Relaxed point defects in La4Nd4O7S4 (Cm)

Each is one defect in a periodic cell, named by the atoms that it adds and removes. Nearby atoms may have rearranged, and its site needn't be the most stable one. Unless it was free, the lattice is the bulk crystal's, which may come from another functional.

O in place of one La atom (La11Nd12O22S12, charge -1), loosely relaxed in r2SCAN:
57
Lattice="-6.8923 0 6.9649 6.8936 0 6.9639 -6.8929 12.0571 0.0005" pbc="T T T"
O -0.73 2.095 0.775
Nd -2.977 6.105 1.057
S -4.872 8.05 2.215
S -4.847 12.045 2.198
La -6.85 10.1 3.273
O -2.236 5.878 3.438
O -2.552 2.076 3.464
Nd -3.223 3.965 4.508
Nd -2.981 8.043 4.523
O -0.601 8.04 4.503
Nd -3.036 0.029 4.554
Nd 3.743 0.059 4.554
O -7.579 11.932 4.653
O -7.961 10.582 5.326
S -4.968 2.034 5.733
S 1.909 6.024 5.663
S -4.938 6.105 5.674
S -4.869 10.031 5.655
S 1.968 2.105 5.801
O -2.254 4.065 6.673
O 4.486 0.009 6.841
O -2.373 8.031 6.8
O -9.265 8.099 6.774
La 0.039 8.068 6.835
La -6.899 8.198 6.848
La 0.028 0.047 6.924
O -2.434 0.166 6.945
La -6.896 4.057 6.911
La -6.897 0.096 7.003
La 0.092 4.006 7.009
Nd -3.009 10.076 7.946
Nd -2.984 6.066 7.977
O -0.615 6.052 8.007
O -7.517 6.184 8.015
O -0.625 10.025 7.953
Nd -9.891 10.161 8.007
Nd -3.052 2.066 8.068
O -0.648 2.09 8.094
Nd 3.924 2.053 8.078
O -7.528 10.116 8.119
S -4.899 8.083 9.105
S 1.95 0.044 9.226
S 1.979 4.09 9.174
S -4.856 4.175 9.16
La -6.763 6.185 10.204
O -2.447 10.05 10.163
La -0.018 5.986 10.305
La -6.886 10.06 10.346
O -2.4 2.053 10.4
La -0.029 2.134 10.362
O -2.369 6.138 10.352
O -9.253 10.096 10.399
Nd -3.066 8.175 11.448
Nd -3.047 4.071 11.535
O -0.673 4.078 11.548
S -4.922 10.118 12.673
O -2.44 4.171 13.855

O in place of one La atom (La11Nd12O22S12, charge -3), relaxed in r2SCAN:
57
Lattice="-6.8923 0 6.9649 6.8936 0 6.9639 -6.8929 12.0571 0.0005" pbc="T T T"
La 0.01 -0.001 0.02
O -0.719 1.987 0.742
Nd -3.005 6.018 1.042
S -4.915 8.016 2.207
S -4.831 11.97 2.201
O -2.43 6.025 3.321
La -6.882 10.139 3.342
O -2.61 1.972 3.395
Nd -2.98 0.003 4.523
Nd -2.972 3.945 4.523
Nd -3.007 7.985 4.517
O -0.627 7.988 4.54
Nd -3.116 12.03 4.558
O -0.714 4.285 4.709
O -7.607 11.751 4.705
S -4.932 1.962 5.717
S -4.911 6.01 5.675
S 1.997 6.01 5.693
S -4.919 9.96 5.687
S 2.049 1.988 5.789
La 0.012 3.955 6.814
O -9.253 8.022 6.797
O -2.4 7.978 6.827
O -2.393 11.942 6.84
La -6.882 12.05 6.819
O -2.428 0.003 6.894
O -2.425 3.947 6.902
La -6.871 3.956 6.899
La -6.883 8.005 6.926
La 0.008 7.999 6.852
O -7.524 6.016 8.011
Nd -3.006 5.96 8.017
O -0.629 5.994 8.012
O -7.535 10.023 8.017
Nd -3.009 9.984 8
O -0.643 9.968 7.999
Nd -9.906 10.059 8.013
Nd -3.043 1.971 8.068
O -0.649 1.975 8.053
Nd 3.919 1.974 8.059
S -4.844 4.048 9.188
S 1.999 4.017 9.168
S -4.877 7.989 9.153
S -4.938 11.974 9.192
La 0.025 2.036 10.309
La -6.877 5.935 10.343
La 0.019 5.925 10.297
La -6.886 9.933 10.298
O -2.402 9.965 10.295
O -2.363 1.947 10.4
O -2.349 6.031 10.368
O -9.252 10.017 10.364
Nd -3.02 3.969 11.532
O -0.636 3.986 11.504
Nd -3.062 8.028 11.478
S -4.921 10.022 12.65
O -2.415 4.062 13.832

O in place of one La atom (La11Nd12O22S12, charge -5), loosely relaxed in r2SCAN:
57
Lattice="-6.8923 0 6.9649 6.8936 0 6.9639 -6.8929 12.0571 0.0005" pbc="T T T"
Nd -2.99 5.967 1.023
O -0.679 2.417 1.191
S -4.888 7.992 2.204
S -4.86 12.046 2.163
O -1.808 0.006 2.286
La -0.044 1.833 3.249
La -6.934 10.2 3.255
O -2.358 6.029 3.353
O -2.392 10.003 3.369
O -2.355 2.191 3.625
Nd -3.102 12.049 4.445
Nd -9.838 12.051 4.42
Nd -3.026 8.04 4.532
O -0.641 8.028 4.52
Nd -3.089 4.062 4.561
O -7.458 12.044 4.704
S -4.913 2.04 5.657
S 1.919 2.079 5.661
S 1.95 5.972 5.672
S -4.94 6.071 5.678
S -4.967 9.964 5.665
O -2.641 12.055 6.606
La -6.863 3.997 6.811
O -2.359 4.031 6.84
O -9.258 8.009 6.847
O -2.406 7.958 6.753
La 0.033 8.045 6.821
La 0.007 4.005 6.931
La -6.88 8.036 6.929
O -9.3 12.045 6.855
La -6.858 12.045 6.885
Nd -3.048 1.969 7.968
O -0.667 1.994 8.001
O -7.517 6.01 7.989
O -0.619 6.023 8.002
Nd -2.989 6.074 7.994
O -7.55 10.04 8.005
Nd -9.933 10.066 7.972
Nd 4.051 1.774 8.077
Nd -2.839 10.27 8.082
O -0.672 9.635 8.158
S 2.082 3.987 9.132
S -4.8 8.064 9.131
S -4.89 4.053 9.164
S -4.995 12.051 9.241
O -2.397 2.039 10.328
La -0.021 2.048 10.28
La 0.018 5.945 10.273
O -2.362 6.015 10.318
La -6.888 6.124 10.262
La -6.912 9.991 10.288
O -2.375 9.866 10.565
Nd -3.026 4.007 11.483
O -0.633 4.02 11.455
Nd -3.075 7.986 11.525
S -4.908 9.996 12.626
O -2.406 4.093 13.701

O in place of one La atom (La11Nd12O22S12, charge -4, atomic moments summing to 0.4 μB), loosely relaxed in r2SCAN:
57
Lattice="-6.8923 0 6.9649 6.8936 0 6.9639 -6.8929 12.0571 0.0005" pbc="T T T"
Nd -2.998 5.966 1.014
O -0.68 2.425 1.185
S -4.878 8.008 2.197
S -4.863 12.05 2.166
O -8.695 12.053 2.287
La -0.056 1.831 3.246
La -6.947 10.212 3.249
O -2.364 6.018 3.346
O -2.379 2.185 3.606
Nd -9.838 12.051 4.425
Nd -3.018 8.046 4.514
O -0.625 8.023 4.465
Nd -3.149 12.05 4.472
Nd -3.09 4.061 4.563
O -7.47 12.049 4.715
S -4.925 2.028 5.663
S 1.923 2.057 5.658
S 1.949 5.956 5.664
S -4.943 6.087 5.668
S -4.97 9.985 5.661
O -2.609 12.05 6.61
O -2.407 7.958 6.732
La -6.863 4.005 6.806
O -2.367 4.026 6.841
O -9.26 8.017 6.846
La 0.032 8.033 6.807
La 0.004 4.002 6.917
La -6.889 8.039 6.932
O -9.289 12.053 6.885
La -6.859 12.051 6.887
Nd -3.039 1.977 7.979
O -0.649 2.012 8.037
O -7.524 6.012 7.983
O -0.626 6.021 7.99
Nd -2.995 6.078 7.982
O -7.541 10.042 8.035
Nd -9.932 10.069 7.981
Nd 4.059 1.779 8.074
Nd -2.833 10.262 8.08
O -0.679 9.611 8.154
S 2.048 3.979 9.132
S -4.837 8.064 9.134
S -4.879 4.039 9.16
S -5.01 12.052 9.256
La 0.029 2.061 10.313
O -2.361 6.026 10.313
La 0.008 5.971 10.26
La -6.891 6.081 10.255
La -6.86 9.981 10.313
O -2.363 1.979 10.362
O -9.25 10.065 10.363
O -2.387 9.862 10.564
O -0.622 4.024 11.422
Nd -3.017 4.001 11.476
Nd -3.091 7.984 11.527
S -4.924 10.017 12.632
O -2.407 4.084 13.693

O in place of one Nd atom (La12Nd11O22S12, charge +1), relaxed in r2SCAN:
57
Lattice="-6.8923 0 6.9649 6.8936 0 6.9639 -6.8929 12.0571 0.0005" pbc="T T T"
La -6.985 12.055 0.188
O -0.743 2.169 1.053
Nd -3.116 5.977 1.113
S 1.865 0 2.201
O -8.538 12.045 2.177
S -5.011 8.074 2.287
La -0.175 1.801 3.382
La -0.148 5.908 3.385
O -2.537 6.02 3.447
La -7.075 10.26 3.379
Nd 3.524 -0.001 4.427
O -0.983 3.789 4.462
O -0.686 7.971 4.465
O -7.879 8.268 4.461
Nd -3.071 8.087 4.554
O -0.475 0.003 4.725
Nd -3.291 4.167 4.707
S -5.08 2.024 5.724
S 1.89 2.03 5.707
S 1.861 5.918 5.725
S -5.032 6.136 5.726
S -5.004 10.027 5.707
O 4.546 0.001 6.452
La -0.144 4.012 6.822
O 4.402 3.999 6.835
La -7.037 8.043 6.821
O -2.491 8.056 6.835
La -6.965 4.042 6.861
O -2.55 4.099 6.897
O -9.444 7.956 6.897
La -0.07 8.012 6.859
La -7.02 12.056 6.959
O -2.377 -0.001 7.382
Nd 3.839 1.827 7.88
Nd -3.051 10.231 7.883
O -0.736 9.883 8.01
Nd -3.086 2.013 8.052
O -0.697 2.179 8.062
O -0.734 6.005 8.081
O -7.627 6.05 8.081
Nd -3.115 6.08 8.076
O -7.591 9.877 8.06
Nd -9.98 10.044 8.052
S 1.85 0 9.171
S 2.019 3.929 9.194
S -4.875 8.127 9.194
S -5.011 3.983 9.25
La 0.059 2.17 10.286
La -6.836 9.887 10.286
O -2.343 1.875 10.439
O -2.536 6.035 10.41
La -0.148 6.15 10.35
O -9.234 10.181 10.44
O -0.685 4.085 11.431
Nd -3.069 3.97 11.518
Nd -3.292 7.889 11.672
S -5.078 10.032 12.687

O in place of one Nd atom (La12Nd11O22S12, charge -1), loosely relaxed in r2SCAN:
57
Lattice="-6.8923 0 6.9649 6.8936 0 6.9639 -6.8929 12.0571 0.0005" pbc="T T T"
O -0.71 1.993 1.044
Nd -3.094 6.035 1.064
S -5.068 7.986 2.274
S -4.994 12.056 2.256
O -2.478 2.035 3.292
La -6.938 10.144 3.317
La -0.049 2.043 3.388
O -2.532 5.991 3.383
La -0.128 6.003 3.491
O -2.542 9.972 3.457
O -0.683 0.077 4.437
Nd -3.225 3.956 4.376
Nd -3.101 0.027 4.532
Nd -3.141 7.962 4.604
O -0.766 8.026 4.571
Nd -3.264 11.856 4.618
O -0.92 3.997 4.797
S -5.047 2.024 5.543
S 2.058 2.059 5.55
S -5.042 9.941 5.725
S -4.904 5.93 5.805
S 1.885 6.031 5.758
O -9.278 11.61 6.617
La -7.021 11.97 6.817
La -6.915 4.011 6.912
O 4.405 4.059 6.89
O -9.362 8.044 6.897
O -2.537 8.066 6.931
La -0.108 8.083 6.881
O -2.507 12.022 6.858
La -0.156 3.957 7.065
La -6.961 8.008 7.056
O -0.417 1.862 7.869
O -0.759 6.144 7.922
Nd 3.802 2.006 7.957
O -0.726 10.118 8.017
O -7.617 6.037 8.108
Nd -3.108 10.045 8.068
Nd -10.024 10.057 8.056
O -7.613 9.981 8.157
Nd -3.092 6.059 8.265
S 1.937 4.017 9.127
O -1.601 4.009 9.195
S -5.006 12.034 9.18
S -5.054 4.136 9.322
S -5.005 8.041 9.27
La -0.145 2.136 10.158
La -0.138 5.814 10.248
O -2.447 10.038 10.368
La -7.036 10.094 10.385
O -2.466 6.302 10.531
O -0.967 0.206 11.346
Nd -3.065 4.219 11.462
Nd -3.182 8.18 11.618
O -0.728 3.979 11.677
S -5.099 10.115 12.673
La -0.079 0.076 13.78

O in place of one Nd atom (La12Nd11O22S12, charge -3), relaxed in r2SCAN:
57
Lattice="-6.8923 0 6.9649 6.8936 0 6.9639 -6.8929 12.0571 0.0005" pbc="T T T"
O -0.669 2.092 1.067
Nd -3.078 6.028 1.084
S 1.903 0.002 2.106
S -5.012 7.984 2.245
La 0.012 1.946 3.33
La -6.877 10.114 3.333
O -2.411 2.042 3.434
O -2.451 5.997 3.419
Nd -3.045 0.002 4.546
O -0.665 0.001 4.507
Nd -3.131 4.017 4.561
Nd -3.092 8.048 4.56
O -0.685 8.012 4.632
S -4.975 2.023 5.698
S 1.87 2.109 5.731
S -4.998 6.035 5.735
S 1.897 6.023 5.733
S -5.025 9.947 5.729
O -2.438 0.002 6.815
La 0.022 0.002 6.819
O -2.438 4.025 6.837
O -9.336 8.036 6.839
La -6.942 4.046 6.899
O 4.421 4.052 6.897
O -2.471 8.007 6.898
La -0.049 8.011 6.899
La -0.047 3.984 6.965
La -6.946 8.075 6.971
O 4.527 0.001 7.292
Nd -3.069 1.999 8.027
O -0.672 1.954 7.978
Nd 3.828 2.007 8.043
Nd -3.076 6.031 8.047
Nd -3.062 10.05 8.046
O -0.667 9.967 8.032
Nd -9.964 10.062 8.029
O -7.567 10.109 7.978
O -7.613 6.046 8.066
O -0.717 6.01 8.066
S 1.913 0.002 9.21
S 1.943 4.025 9.214
S -5.011 4.076 9.21
S -4.95 8.04 9.215
O -2.383 2.378 10.141
O -9.277 9.681 10.143
La -0.069 5.932 10.347
La -6.961 6.128 10.347
La -0.135 1.975 10.371
O -2.45 6.062 10.383
O -2.409 10.017 10.4
La -7.03 10.085 10.372
O -0.512 0.002 11.5
Nd -3.091 4.01 11.525
Nd -3.134 8.043 11.524
O -0.684 4.048 11.596
S -4.976 10.037 12.663
La -0.116 0.001 13.801

O in place of one Nd atom (La12Nd11O22S12, charge -5), loosely relaxed in r2SCAN:
57
Lattice="-6.8923 0 6.9649 6.8936 0 6.9639 -6.8929 12.0571 0.0005" pbc="T T T"
O -0.663 2.104 1.075
Nd -3.051 6.052 1.142
S -4.952 8.078 2.337
S -4.965 12.007 2.324
La 0.031 2.032 3.347
O -2.405 2.112 3.398
O -2.403 6.072 3.467
La -6.956 10.111 3.524
O -2.401 10.092 3.498
O -0.672 0.205 4.506
Nd -3.032 0.059 4.616
Nd 3.769 0.065 4.59
Nd -3.148 4.066 4.589
Nd -3.034 8.09 4.613
O -0.665 8.082 4.654
O -7.983 9.651 5.503
S -5.074 2.033 5.601
S -4.992 6.157 5.748
S 1.907 2.089 5.754
S 1.918 6.096 5.763
S -4.874 10.073 5.771
O -2.308 4.459 6.643
O -9.323 11.916 6.794
O 4.522 0.085 6.887
La -6.879 4.101 6.899
O 4.453 4.068 6.922
O -2.438 8.106 6.907
La -6.969 8.181 6.894
La -7.047 12.032 6.856
La -6.863 0.075 7.013
La -0.11 4.016 7.004
O -9.411 7.996 7.026
La -0.01 8.099 6.966
O -0.5 2.015 8.014
Nd -3.035 10.128 8.045
O -0.668 10.114 8.047
Nd 3.843 2.075 8.062
O -7.577 6.071 8.094
Nd -3.053 6.1 8.074
O -0.673 6.173 8.1
Nd -9.922 10.131 8.059
O -7.568 10.114 8.245
S 1.941 0.051 9.211
S 2.013 4.073 9.192
S -4.892 8.121 9.248
S -4.987 4.186 9.29
La -0.1 2.135 10.272
La -0.056 5.956 10.325
La -6.904 6.17 10.336
O -2.512 10.162 10.268
O -2.42 6.112 10.419
La -6.898 10.024 10.4
O -2.293 2.036 10.86
Nd -3.053 4.076 11.575
O -0.672 4.155 11.623
Nd -2.94 8.212 11.62
S -4.967 10.114 12.737

O in place of one Nd atom (La12Nd11O22S12, charge -2, atomic moments summing to 0.4 μB), loosely relaxed in r2SCAN:
57
Lattice="-6.8923 0 6.9649 6.8936 0 6.9639 -6.8929 12.0571 0.0005" pbc="T T T"
O -0.716 1.996 1.054
Nd -3.105 6.02 1.059
S -5.006 12.04 2.237
S -5.058 8.01 2.268
O -2.492 2.035 3.319
La -6.926 10.163 3.309
La -0.048 2.052 3.389
O -2.539 6.006 3.386
O -2.537 10.004 3.437
La -0.124 5.986 3.494
O -0.695 0.058 4.422
Nd -3.194 3.993 4.445
Nd -3.106 0.03 4.531
Nd -3.135 7.993 4.594
O -0.764 8.03 4.562
Nd -3.186 11.971 4.61
O -0.852 3.978 4.687
S -5.055 2.023 5.557
S 1.938 2.046 5.639
S -5.053 9.971 5.708
S -5.015 6.022 5.757
S 1.867 6.028 5.753
O -9.276 11.616 6.614
La -7.01 11.992 6.822
La -6.913 4.01 6.921
O 4.403 4.055 6.905
O -9.353 8.031 6.853
O -2.539 8.071 6.918
La -0.108 8.079 6.873
O -2.509 12.033 6.863
La -6.945 8.006 7.037
La -0.241 3.937 7.068
O -0.497 1.834 7.919
Nd 3.79 2.016 7.978
O -0.718 6.186 7.954
Nd -10.008 10.059 8.048
O -0.73 10.12 8.025
O -7.624 6.055 8.111
O -7.606 9.962 8.138
Nd -3.105 10.05 8.059
Nd -3.055 6.004 8.199
S 1.918 4.014 9.139
O -1.541 4.05 9.222
S -5.02 8.029 9.248
S -4.997 12.02 9.178
S -5.038 4.131 9.3
La -0.223 2.132 10.201
La -0.132 5.801 10.243
O -2.444 9.999 10.373
La -7.023 10.085 10.385
O -2.442 6.305 10.531
O -0.847 0.073 11.419
Nd -3.043 4.118 11.448
Nd -3.234 8.141 11.596
O -0.693 4.032 11.708
S -5.085 10.097 12.677
La -0.067 0.081 13.777

O in place of one Nd atom (La12Nd11O22S12, charge +2, atomic moments summing to 0.3 μB), relaxed in r2SCAN:
57
Lattice="-6.8923 0 6.9649 6.8936 0 6.9639 -6.8929 12.0571 0.0005" pbc="T T T"
O -0.846 2.025 1.123
Nd -3.123 5.983 1.092
S 1.895 -0.001 2.203
S -5.02 8.039 2.238
O -1.39 0 3.266
La 0.028 1.978 3.345
La -6.867 10.078 3.347
O -2.534 6.027 3.422
La -0.142 5.971 3.374
O -2.399 10.102 3.411
Nd 3.727 -0.001 4.431
O -0.929 3.834 4.444
O -7.825 8.224 4.445
O -0.703 7.996 4.497
Nd -3.081 8.062 4.508
O -0.697 0.002 4.578
Nd -3.267 4.154 4.686
S 1.879 2 5.647
S -5.015 10.055 5.646
S -5.069 2.048 5.735
S 1.849 5.953 5.716
S -5.045 6.103 5.716
O -2.422 12.055 6.667
La -0.138 4.029 6.834
O 4.374 3.989 6.811
La -7.032 8.027 6.835
O -2.519 8.067 6.812
La -6.995 4.004 6.853
O -2.529 4.099 6.88
O -9.422 7.957 6.88
La -0.103 8.05 6.856
La -0.142 -0.001 6.95
La -0.039 12.055 6.993
O -2.354 -0.001 7.317
Nd 3.708 1.951 7.806
Nd -3.187 10.103 7.807
Nd -3.083 2.007 8.018
O -0.677 2.133 8.024
O -7.571 9.925 8.024
Nd -9.976 10.049 8.019
O -7.636 6.019 8.052
O -0.744 6.037 8.052
Nd -3.123 6.074 8.057
O -0.848 10.031 8.09
S -4.995 12.056 9.096
S 1.99 3.942 9.199
S -5.019 4.018 9.201
S -4.903 8.114 9.199
La 0.02 2.1 10.301
La -0.142 6.087 10.339
La -6.874 9.953 10.301
O -2.399 1.953 10.375
O -2.534 6.029 10.387
Nd -3.079 3.994 11.472
O -0.702 4.059 11.458
Nd -3.269 7.903 11.651
S -5.071 10.007 12.702

O in place of one S atom (La12Nd12O22S11, charge +1, atomic moments summing to 0.3 μB), loosely relaxed in r2SCAN:
57
Lattice="-6.8923 0 6.9649 6.8936 0 6.9639 -6.8929 12.0571 0.0005" pbc="T T T"
O -0.615 1.991 1.039
Nd -3.01 6.004 1.065
S -4.931 8.035 2.248
O -5.142 12.033 2.647
La 0.118 1.844 3.315
La -6.694 10.287 3.281
O -2.328 2.01 3.405
O -2.375 5.997 3.417
O -2.443 10.089 3.384
Nd 3.601 0.005 4.454
Nd -3.086 3.981 4.533
O -0.643 0.004 4.625
Nd -3.029 8.03 4.567
O -0.664 8.056 4.57
Nd -9.895 12.05 4.553
S -4.941 1.972 5.707
S 1.937 2.046 5.742
S 1.96 6.026 5.707
S -4.95 6.051 5.707
S -4.972 9.992 5.738
O -2.388 3.998 6.85
O -9.247 8.065 6.808
O -2.38 12.049 6.759
La -6.879 4.013 6.872
O 4.489 4.014 6.87
O -2.411 8.049 6.883
La 0.009 8.04 6.875
O -9.39 12.038 6.943
La -6.903 12.051 6.9
La -0.015 4.009 6.954
La -6.866 8.028 6.982
Nd -3.043 2.026 8.024
O -0.691 1.975 8.015
Nd 3.893 1.995 8.03
O -7.537 6.023 8.031
Nd -3.009 6.041 8.039
O -0.647 6.041 8.033
Nd -9.917 10.02 8.023
O -7.56 10.038 8.039
Nd -2.98 10.061 8.043
O -0.6 10.08 8.008
S -4.916 4.024 9.21
S 2.037 4.005 9.17
S -4.878 8.051 9.193
S -4.907 12.047 9.215
O -2.442 1.965 10.346
La -0.04 2.074 10.289
La 0.031 5.917 10.297
La -6.901 6.094 10.335
La -6.931 9.991 10.318
O -2.343 6.095 10.4
O -2.297 10.004 10.385
Nd -3.033 4.024 11.531
O -0.655 4.003 11.522
Nd -3.111 8.068 11.499
S -4.944 10.068 12.676
La -0.029 0.011 13.857

S in place of one La atom (La11Nd12O21S13, charge +1), loosely relaxed in r2SCAN:
57
Lattice="-6.8923 0 6.9649 6.8936 0 6.9639 -6.8929 12.0571 0.0005" pbc="T T T"
La -6.891 12.043 0.086
Nd -2.997 6.037 1.068
O -0.742 2.181 1.292
S -4.857 12.042 2.204
S -4.887 8.002 2.258
S -0.72 1.587 2.838
O -2.278 1.978 3.335
O -2.361 10.071 3.45
La -6.888 10.206 3.371
O -2.27 5.868 3.457
O -0.612 8.004 4.53
Nd 3.744 0.02 4.552
Nd -3.221 4.072 4.571
Nd -2.991 8.047 4.562
Nd -9.933 11.938 4.632
O -7.671 11.774 4.789
S -4.968 2.007 5.724
S 1.914 5.973 5.696
S -4.933 6.056 5.691
S -4.917 10.019 5.713
S 1.942 2.068 5.751
O -2.28 4.035 6.671
O -9.274 8.022 6.813
O -2.468 0.03 6.948
La -0.021 0.031 6.876
O 4.527 0.071 6.862
O 4.478 4.032 6.876
La -6.885 4.094 6.895
La 0.021 8.04 6.874
La -6.896 8.108 6.92
O -2.393 8.05 6.853
La 0.056 3.995 6.99
Nd 3.691 2.02 7.901
O -0.63 6.023 8.017
O -7.522 6.078 8.034
Nd -2.994 6.05 8.005
O -0.653 10.04 8.001
O -7.555 10.066 8.049
Nd -3.021 10.057 8.033
Nd -3.053 2.007 8.067
O -0.668 2.068 8.081
Nd -9.931 10.068 8.072
S -4.85 4.135 9.122
S -4.894 8.043 9.14
S 1.981 0.032 9.245
S 1.99 4.005 9.199
La -0.025 5.968 10.308
La -6.772 6.122 10.267
La -6.899 9.994 10.324
O -2.424 9.973 10.348
O -2.4 1.996 10.402
La -0.028 2.082 10.36
O -2.371 6.083 10.364
Nd -3.05 4.025 11.498
Nd -3.111 8.039 11.508
O -0.655 4.038 11.556
S -4.96 10.076 12.703

S in place of one La atom (La11Nd12O21S13, charge -1), loosely relaxed in r2SCAN:
57
Lattice="-6.8923 0 6.9649 6.8936 0 6.9639 -6.8929 12.0571 0.0005" pbc="T T T"
La -6.889 12.049 0.007
O -0.744 1.987 0.677
Nd -3.021 6.033 1.068
S -4.908 8.009 2.225
S -4.847 12.007 2.199
La -6.884 10.142 3.344
O -2.393 5.986 3.443
O -2.358 10.043 3.419
O -2.342 2.126 3.512
S -0.776 2.88 3.816
Nd -3.007 8.037 4.547
O -0.616 7.995 4.522
Nd -3.146 12.05 4.548
Nd -3.245 4.082 4.595
Nd -9.878 11.984 4.604
O -7.635 11.74 4.723
S -4.92 1.988 5.692
S 1.898 5.951 5.671
S -4.971 6.073 5.71
S -4.931 9.995 5.704
S 2.055 2.028 5.792
La 0.009 0.022 6.814
O -2.367 4.048 6.768
O -9.287 8.013 6.81
O -2.394 8.006 6.837
O -2.409 11.963 6.83
O -2.434 0.023 6.913
La 0.005 3.924 6.893
La -6.899 3.977 6.93
La 0.011 8.008 6.858
La -6.916 8.064 6.913
O -0.669 2.038 8.05
Nd 3.919 2 7.954
Nd -2.995 6.017 8.024
O -0.616 5.975 8.007
Nd -3.016 10.016 8.015
O -0.652 9.979 8.008
Nd -9.916 10.072 8.047
O -7.533 10.073 8.027
Nd -3.065 1.99 8.066
O -7.549 6.066 8.06
S 2.03 0.025 9.234
S 1.986 3.994 9.172
S -4.828 4.097 9.166
S -4.916 7.998 9.16
La -0.017 2.043 10.343
La -6.884 6.015 10.265
La -0.013 5.953 10.314
La -6.887 9.981 10.309
O -2.421 9.956 10.328
O -2.392 1.968 10.383
O -2.364 6.06 10.37
Nd -3.027 3.995 11.515
O -0.644 4.003 11.527
Nd -3.097 8.027 11.493
S -4.915 10.031 12.666
O -2.434 4.101 13.835

S in place of one La atom (La11Nd12O21S13, charge -3), relaxed in r2SCAN:
57
Lattice="-6.8923 0 6.9649 6.8936 0 6.9639 -6.8929 12.0571 0.0005" pbc="T T T"
La 0.009 0.002 0.038
O -0.732 1.986 0.743
Nd -2.999 6.036 1.072
S -4.906 8.026 2.223
S -4.827 12 2.213
La -6.885 10.149 3.35
O -2.849 1.893 3.379
O -2.394 6.016 3.385
S -0.45 3.517 4.24
Nd -3.107 3.905 4.511
Nd -3.002 7.995 4.529
O -0.617 8.004 4.547
Nd -9.913 12.032 4.538
Nd -3.117 12.045 4.569
O -7.639 11.74 4.706
S -4.931 6.036 5.689
S 1.974 6.018 5.705
S -4.924 9.979 5.688
S -4.959 1.971 5.768
S 2.115 1.971 5.851
La 0 0.026 6.801
O -2.363 4.008 6.828
O -9.262 8.034 6.807
O -2.392 8.006 6.821
O -2.38 11.928 6.847
O -2.435 0.031 6.91
La -6.884 3.965 6.943
La 0.047 3.953 6.902
O 4.477 4.098 6.89
La -6.892 8.047 6.912
La 0.02 8.017 6.861
Nd -2.979 5.989 8
O -0.612 6.015 8.026
O -7.521 6.062 8.024
O -7.55 10.049 8.008
Nd -3.013 9.995 8.005
O -0.637 9.968 8.016
Nd -9.911 10.083 8.026
Nd -3.033 2.005 8.067
O -0.644 2.01 8.078
Nd 3.913 1.967 8.064
S -4.75 4.108 9.126
S -4.874 8.006 9.147
S 1.98 4.052 9.17
S -4.984 11.943 9.173
La 0.021 2.038 10.342
La -6.841 6.032 10.284
La 0.009 5.951 10.33
La -6.895 9.963 10.294
O -2.413 9.954 10.298
O -2.358 1.963 10.406
O -2.342 6.056 10.384
O -9.252 10.028 10.369
Nd -3.023 3.981 11.546
O -0.638 3.994 11.528
Nd -3.069 8.033 11.49
S -4.931 10.029 12.663

S in place of one La atom (La11Nd12O21S13, charge -5), loosely relaxed in r2SCAN:
57
Lattice="-6.8923 0 6.9649 6.8936 0 6.9639 -6.8929 12.0571 0.0005" pbc="T T T"
Nd -2.991 5.968 0.991
O -0.627 1.942 1.093
S -4.901 7.964 2.207
S -4.9 12.008 2.265
O -2.374 6.004 3.337
O -2.375 2.051 3.406
La -6.875 10.042 3.388
O -2.394 10.043 3.431
La 0.028 1.886 3.455
O -7.604 11.982 4.214
Nd -3.074 4.003 4.464
Nd -3.011 8.013 4.546
O -0.63 8.017 4.497
Nd -9.862 12.016 4.594
Nd -3.109 11.98 4.613
S 2.149 2.132 5.594
S -4.961 1.979 5.671
S 1.967 5.936 5.656
S -4.917 5.991 5.672
S -4.886 9.905 5.694
O -2.414 3.971 6.633
O -9.295 7.94 6.778
O -2.375 7.975 6.834
La 0.031 8.027 6.809
La -6.854 3.953 6.896
La -6.873 8.018 6.893
O -9.731 11.934 6.859
O -2.359 11.994 6.887
La -0.024 3.949 6.953
La -13.753 12.016 6.959
S -0.377 1.277 7.575
O -0.548 6.114 7.92
Nd -2.966 1.974 8.029
Nd 3.884 1.951 8.011
O -7.515 5.986 8.012
Nd -9.883 10.028 8.01
Nd -3.012 9.972 8.043
O -0.631 9.998 8.019
Nd -2.881 5.816 8.055
O -7.621 9.71 8.149
O -1.455 3.889 9.115
S 2.06 3.977 9.108
S -4.843 7.952 9.126
S -4.922 3.986 9.189
S -4.747 11.972 9.327
La -0.019 2.041 10.228
La -0.036 5.781 10.218
La -6.875 10.015 10.232
La -6.881 6.079 10.284
O -2.377 1.74 10.387
O -2.388 6.105 10.391
O -2.368 9.886 10.359
Nd -2.877 3.91 11.316
Nd -3.08 7.988 11.5
O -0.543 3.948 11.646
S -4.974 9.977 12.628
O -2.351 3.979 13.833

S in place of one Nd atom (La12Nd11O21S13, charge +1), relaxed in r2SCAN:
57
Lattice="-6.8923 0 6.9649 6.8936 0 6.9639 -6.8929 12.0571 0.0005" pbc="T T T"
La -0.082 0 0.135
O -0.759 2.107 1.054
Nd -3.113 5.989 1.099
S 1.891 -0.001 2.14
S -4.992 8.065 2.271
S -2.118 0 2.733
La -0.025 1.883 3.416
La -0.136 5.923 3.383
O -2.53 6.001 3.433
La -6.917 10.172 3.417
Nd 3.496 -0.001 4.446
O -0.932 3.824 4.475
O -0.697 7.964 4.475
Nd -3.062 8.06 4.541
O -7.827 8.232 4.473
O -0.068 -0.001 4.702
Nd -3.264 4.125 4.68
S -5.102 2.015 5.714
S 1.92 2.108 5.717
S 1.873 5.956 5.712
S -5.019 6.099 5.712
S -4.973 9.949 5.716
O -2.358 12.056 6.48
La -0.136 4.042 6.83
O 4.411 4.023 6.833
La -7.029 8.018 6.829
O -2.481 8.033 6.833
La -0.128 0 6.935
La -6.966 4.014 6.863
O -2.549 4.097 6.875
O -9.442 7.958 6.875
La -0.072 8.043 6.863
O -2.379 0 7.3
Nd 3.767 1.914 7.852
Nd -3.126 10.142 7.852
Nd -3.084 2.001 8.024
O -0.717 2.195 8.04
O -7.61 9.865 8.038
O -0.758 9.948 8.02
Nd -9.977 10.056 8.024
O -7.624 6.038 8.075
O -0.732 6.02 8.075
Nd -3.112 6.068 8.063
S -4.993 3.991 9.233
S 1.993 3.957 9.186
S -4.902 8.098 9.185
S -5.232 12.055 9.155
La 0.033 2.164 10.263
La -0.136 6.13 10.348
La -6.861 9.891 10.264
O -2.361 1.864 10.436
O -2.529 6.052 10.397
O -9.252 10.191 10.435
O -0.697 4.09 11.441
Nd -3.062 3.995 11.506
Nd -3.264 7.93 11.644
S -5.101 10.04 12.677
